Relaxed surfaces of MnCr2C2 (Pnma)

Miller indices refer to the conventional cell with roughly a = 5.5 Å, b = 2.8 Å, c = 11.4 Å. A slab's termination, or an adsorbate's site, needn't be the most stable one. Unless it was free, the lattice is the bulk crystal's, which may come from another functional.

A (001) slab (8 C, 8 Cr and 4 Mn atoms, net moment 0.5 μB), relaxed in RPBE with the first 10 atoms held:
20
Lattice="2.8289 0 0 0 5.4968 0 0 0 24.6867" pbc="T T F"
Mn 2.122 2.594 5.888
Cr 0.707 4.801 6.27
C 0.707 1.357 6.524
C 2.122 4.213 7.549
Cr 2.122 0.741 7.814
Mn 0.707 2.905 8.147
C 0.707 0.594 9.369
Cr 2.122 4.507 9.673
Cr 2.122 1.758 10.188
C 0.707 3.342 10.492
Mn 0.707 0.151 11.659
Cr 2.122 3.496 12.042
C 2.122 1.463 12.277
C 0.707 4.036 13.421
Cr 0.707 2.018 13.64
Mn 2.122 5.378 13.861
C 2.122 2.324 15.227
Cr 0.707 3.822 15.461
Cr 0.707 0.959 15.807
C 2.122 5.101 15.943

A (001) slab (8 C, 8 Cr and 4 Mn atoms, net moment 0.4 μB), relaxed in RPBE with the first 10 atoms held:
20
Lattice="2.8289 0 0 0 5.4968 0 0 0 24.6867" pbc="T T F"
C 2.122 5.09 6.24
Cr 0.707 0.947 6.377
Cr 0.707 3.812 6.727
C 2.122 2.311 6.966
Mn 2.122 5.369 8.319
Cr 0.707 2.009 8.546
C 0.707 4.029 8.776
C 2.122 1.468 9.932
Cr 2.122 3.488 10.139
Mn 0.707 0.148 10.492
C 0.707 3.339 11.695
Cr 2.122 1.752 11.988
Cr 2.122 4.496 12.526
C 0.707 0.579 12.796
Mn 0.707 2.903 14.042
Cr 2.122 0.741 14.364
C 2.122 4.212 14.639
C 0.707 1.355 15.653
Cr 0.707 4.803 15.915
Mn 2.122 2.592 16.298

A (001) slab with H added as an adsorbate (24 C, 24 Cr, 1 H and 12 Mn atoms, net moment 2.2 μB), relaxed in RPBE with the first 30 atoms held:
61
Lattice="2.8289 5.4968 0 -5.6578 5.4968 0 0 0 24.6867" pbc="T T F"
C -3.536 5.09 6.24
C -0.707 5.09 6.24
C 2.122 5.09 6.24
Cr -4.951 6.444 6.377
Cr -2.122 6.444 6.377
Cr 0.707 6.444 6.377
Cr -2.122 3.812 6.727
Cr 0.707 3.812 6.727
Cr -2.122 9.309 6.727
C -0.707 2.311 6.966
C -3.536 7.808 6.966
C -0.707 7.808 6.966
Mn -3.536 5.369 8.319
Mn -0.707 5.369 8.319
Mn 2.122 5.369 8.319
Cr 0.707 2.009 8.546
Cr -2.122 7.506 8.546
Cr 0.707 7.506 8.546
C -2.122 4.029 8.776
C 0.707 4.029 8.776
C -2.122 9.526 8.776
C -0.707 1.468 9.932
C -3.536 6.965 9.932
C -0.707 6.965 9.932
Cr -3.536 3.488 10.139
Cr -0.707 3.488 10.139
Cr -3.536 8.985 10.139
Mn -4.951 5.645 10.492
Mn -2.122 5.645 10.492
Mn 0.707 5.645 10.492
C -2.123 3.339 11.692
C 0.707 3.337 11.695
C -2.12 8.83 11.694
Cr -0.708 1.749 11.986
Cr -3.533 7.246 11.986
Cr -0.709 7.247 11.989
Cr -3.538 4.496 12.524
Cr -0.709 4.499 12.522
Cr 2.125 4.496 12.521
C -4.952 6.073 12.789
C -2.119 6.074 12.8
C 0.706 6.081 12.804
Mn -2.122 2.898 14.024
Mn 0.705 2.891 13.993
Mn -2.12 8.397 14.041
Cr -0.723 0.73 14.362
Cr -3.527 6.236 14.36
Cr -0.7 6.226 14.372
C -3.533 4.211 14.632
C -0.701 4.202 14.646
C 2.112 4.204 14.64
C -4.953 6.811 15.623
C -2.121 6.846 15.658
C 0.709 6.796 15.714
Cr -2.125 4.787 15.924
Cr 0.707 4.791 15.934
Cr -2.117 10.28 15.918
Mn -0.699 2.558 16.254
Mn -3.556 8.062 16.26
Mn -0.695 8.073 16.293
H 0.691 3.462 17.167

A (001) slab with H added as an adsorbate (24 C, 24 Cr, 1 H and 12 Mn atoms, net moment 2.2 μB), relaxed in RPBE with the first 30 atoms held:
61
Lattice="2.8289 5.4968 0 -5.6578 5.4968 0 0 0 24.6867" pbc="T T F"
C -3.536 5.09 6.24
C -0.707 5.09 6.24
C 2.122 5.09 6.24
Cr -4.951 6.444 6.377
Cr -2.122 6.444 6.377
Cr 0.707 6.444 6.377
Cr -2.122 3.812 6.727
Cr 0.707 3.812 6.727
Cr -2.122 9.309 6.727
C -0.707 2.311 6.966
C -3.536 7.808 6.966
C -0.707 7.808 6.966
Mn -3.536 5.369 8.319
Mn -0.707 5.369 8.319
Mn 2.122 5.369 8.319
Cr 0.707 2.009 8.546
Cr -2.122 7.506 8.546
Cr 0.707 7.506 8.546
C -2.122 4.029 8.776
C 0.707 4.029 8.776
C -2.122 9.526 8.776
C -0.707 1.468 9.932
C -3.536 6.965 9.932
C -0.707 6.965 9.932
Cr -3.536 3.488 10.139
Cr -0.707 3.488 10.139
Cr -3.536 8.985 10.139
Mn -4.951 5.645 10.492
Mn -2.122 5.645 10.492
Mn 0.707 5.645 10.492
C -2.123 3.335 11.696
C 0.706 3.337 11.695
C -2.12 8.835 11.694
Cr -0.709 1.751 11.986
Cr -3.533 7.243 11.99
Cr -0.708 7.246 11.992
Cr -3.534 4.498 12.527
Cr -0.711 4.498 12.523
Cr 2.123 4.498 12.515
C -4.948 6.085 12.809
C -2.123 6.076 12.81
C 0.706 6.079 12.804
Mn -2.121 2.898 14.034
Mn 0.699 2.89 14.008
Mn -2.116 8.383 14.018
Cr -0.706 0.728 14.355
Cr -3.546 6.23 14.386
Cr -0.698 6.217 14.375
C -3.547 4.208 14.646
C -0.697 4.202 14.647
C 2.122 4.206 14.58
C -4.958 6.769 15.717
C -2.117 6.821 15.665
C 0.71 6.797 15.686
Cr -2.119 4.773 15.941
Cr 0.736 4.758 15.928
Cr -2.152 10.252 15.929
Mn -0.703 2.545 16.264
Mn -3.55 8.045 16.255
Mn -0.7 8.063 16.27
H -3.533 9.6 17.129

A (001) slab (24 C, 24 Cr and 12 Mn atoms, net moment 1.3 μB), relaxed in RPBE with the first 30 atoms held:
60
Lattice="2.8289 5.4968 0 -5.6578 5.4968 0 0 0 24.6867" pbc="T T F"
C -3.536 5.09 6.24
C -0.707 5.09 6.24
C 2.122 5.09 6.24
Cr -4.951 6.444 6.377
Cr -2.122 6.444 6.377
Cr 0.707 6.444 6.377
Cr -2.122 3.812 6.727
Cr 0.707 3.812 6.727
Cr -2.122 9.309 6.727
C -0.707 2.311 6.966
C -3.536 7.808 6.966
C -0.707 7.808 6.966
Mn -3.536 5.369 8.319
Mn -0.707 5.369 8.319
Mn 2.122 5.369 8.319
Cr 0.707 2.009 8.546
Cr -2.122 7.506 8.546
Cr 0.707 7.506 8.546
C -2.122 4.029 8.776
C 0.707 4.029 8.776
C -2.122 9.526 8.776
C -0.707 1.468 9.932
C -3.536 6.965 9.932
C -0.707 6.965 9.932
Cr -3.536 3.488 10.139
Cr -0.707 3.488 10.139
Cr -3.536 8.985 10.139
Mn -4.951 5.645 10.492
Mn -2.122 5.645 10.492
Mn 0.707 5.645 10.492
C -2.122 3.336 11.695
C 0.707 3.335 11.696
C -2.122 8.831 11.695
Cr -0.707 1.75 11.988
Cr -3.536 7.247 11.988
Cr -0.707 7.247 11.988
Cr -3.537 4.494 12.525
Cr -0.708 4.494 12.525
Cr 2.122 4.494 12.525
C -4.951 6.072 12.792
C -2.122 6.072 12.793
C 0.707 6.073 12.793
Mn -2.123 2.898 14.04
Mn 0.708 2.898 14.04
Mn -2.122 8.395 14.041
Cr -0.707 0.738 14.362
Cr -3.536 6.235 14.362
Cr -0.708 6.234 14.362
C -3.536 4.209 14.637
C -0.708 4.208 14.636
C 2.122 4.209 14.637
C -4.95 6.851 15.648
C -2.122 6.851 15.649
C 0.707 6.851 15.648
Cr -2.122 4.799 15.911
Cr 0.707 4.8 15.91
Cr -2.122 10.298 15.911
Mn -0.708 2.588 16.295
Mn -3.537 8.086 16.295
Mn -0.707 8.085 16.296
